Relaxed surfaces of ZnAsAlSe (Pmm2)

Miller indices refer to the conventional cell with roughly a = 4.0 Å, b = 4.0 Å, c = 5.6 Å. A slab's termination, or an adsorbate's site, needn't be the most stable one. Unless it was free, the lattice is the bulk crystal's, which may come from another functional.

A (010) slab (4 Al, 4 As, 4 Se and 4 Zn atoms), relaxed in r2SCAN with the first 8 atoms held:
16
Lattice="4.0065 0 0 0 5.6529 0 0 0 28.055" pbc="T T F"
Se 2.003 1.477 11.003
Zn 0 5.578 11.003
Al 2.003 2.934 13.019
As 0 4.279 13.019
Se 2.003 1.477 15.036
Zn 0 5.578 15.036
Al 2.003 2.934 17.052
As 0 4.279 17.052
Se 2.003 1.605 6.921
Zn 0 0.382 7.485
Al 2.003 2.906 8.948
As 0 4.238 8.991
Se 2.003 1.453 19.024
Zn 0 5.475 19.183
Al 2.003 3.289 20.641
As 0 4.376 21.379

A (010) slab (8 Al, 8 As, 8 Se and 8 Zn atoms), relaxed in r2SCAN:
32
Lattice="4.0065 0 0 0 11.3057 0 0 0 30.0714" pbc="T T F"
As 0 10.058 6.668
Al 2.003 9.077 7.423
Se 2.003 1.456 8.9
Zn 0 11.302 8.865
Se 2.003 7.154 9.036
Zn 0 5.848 9.501
Al 2.003 2.717 10.879
As 0 9.906 10.937
As 0 4.096 11.021
Al 2.003 8.599 11.151
Se 2.003 1.401 13.011
Zn 0 5.456 13.028
Zn 0 11.157 12.99
Se 2.003 7.027 13.05
Al 2.003 2.842 15.005
As 0 9.841 15.011
As 0 4.188 15.06
Al 2.003 8.495 15.067
Se 2.003 1.374 17.021
Zn 0 11.108 17.044
Zn 0 5.504 17.081
Se 2.003 7.054 17.061
Al 2.003 2.946 18.921
As 0 4.254 19.134
As 0 9.749 19.05
Al 2.003 8.369 19.192
Zn 0 0.195 20.571
Se 2.003 1.501 21.035
Zn 0 5.649 21.207
Se 2.003 7.109 21.171
Al 2.003 3.424 22.648
As 0 4.405 23.403

A (112) slab (7 Al, 7 As, 7 Se and 7 Zn atoms), relaxed in r2SCAN with the first 12 atoms held:
28
Lattice="5.6847 0 0 -0.0373 8.0168 0 0 0 26.0943" pbc="T T F"
As 4.291 1.932 11.026
Al 0.019 3.888 10.978
Se 4.273 5.923 11.009
Zn 0.037 0.008 11.108
Al 2.88 1.872 12.983
Se 1.449 3.907 13.013
As 1.43 7.933 13.031
Zn 2.861 6.009 13.112
Se 4.31 1.892 15.018
As 4.291 5.918 15.035
Al 0.019 7.874 14.987
Zn 0.037 3.994 15.116
As 4.038 5.983 6.788
Se 4.294 1.906 6.911
Zn 5.336 4.091 7.486
Al 5.233 7.885 7.536
Al 2.862 5.891 8.905
Zn 2.947 2.054 9.009
As 1.449 3.944 9.029
Se 1.448 7.945 9.024
As 1.508 3.881 17.031
Al 2.867 5.878 17.001
Se 1.478 7.931 17.009
Zn 3.009 1.996 17.313
Zn 5.359 0.043 18.627
Al 5.356 3.794 18.552
Se 4.203 5.886 19.041
As 4.202 1.92 19.433

A (012) slab (7 Al, 7 As, 7 Se and 7 Zn atoms), relaxed in r2SCAN with the first 12 atoms held:
28
Lattice="4.0065 0 0 0 9.8494 0 0 0 28.9647" pbc="T T F"
As 0 7.468 11.599
Zn 0 0.015 11.693
Se 2.003 4.208 12.736
Al 2.003 6.696 12.701
As 0 0.921 13.914
Zn 0 3.318 14.007
Al 2.003 0.149 15.015
Se 2.003 7.511 15.051
As 0 4.223 16.228
Zn 0 6.62 16.322
Al 2.003 3.451 17.33
Se 2.003 0.964 17.366
As 0 0.613 6.623
Zn 0 2.611 7.718
Al 2.003 9.779 7.911
Se 2.003 7.407 8.027
Zn 0 6.761 9.241
As 0 4.256 9.368
Se 2.003 0.884 10.419
Al 2.003 3.336 10.387
Zn 0 0.068 18.631
As 0 7.506 18.57
Se 2.003 4.293 19.727
Al 2.003 6.878 19.77
Zn 0 3.17 20.433
As 0 0.932 21.059
Al 2.003 9.551 21.47
Se 2.003 7.357 22.098

A (001) slab (6 Al, 6 As, 6 Se and 6 Zn atoms), relaxed in r2SCAN with the first 12 atoms held:
24
Lattice="5.6847 0 0 0.0373 5.6846 0 0 0 30.8986" pbc="T T F"
Zn 0 0 12.623
Zn 2.861 2.842 12.623
As 1.43 1.421 13.922
As 4.291 4.263 13.922
Al 2.842 0 15.267
Al 0.019 2.842 15.267
Se 4.273 1.421 16.724
Se 1.449 4.263 16.724
Zn 0 0 18.276
Zn 2.861 2.842 18.276
As 1.43 1.421 19.575
As 4.291 4.263 19.575
Zn 0 0 7.933
As 1.628 1.617 8.238
As 4.094 4.067 8.238
Al 2.842 0 9.607
Al 0.019 2.842 9.607
Se 4.279 1.415 11.143
Se 1.443 4.27 11.143
Al 2.842 0 20.985
Al 0.019 2.842 20.985
Zn 2.861 2.842 21.311
Se 4.345 1.348 22.431
Se 1.377 4.336 22.431
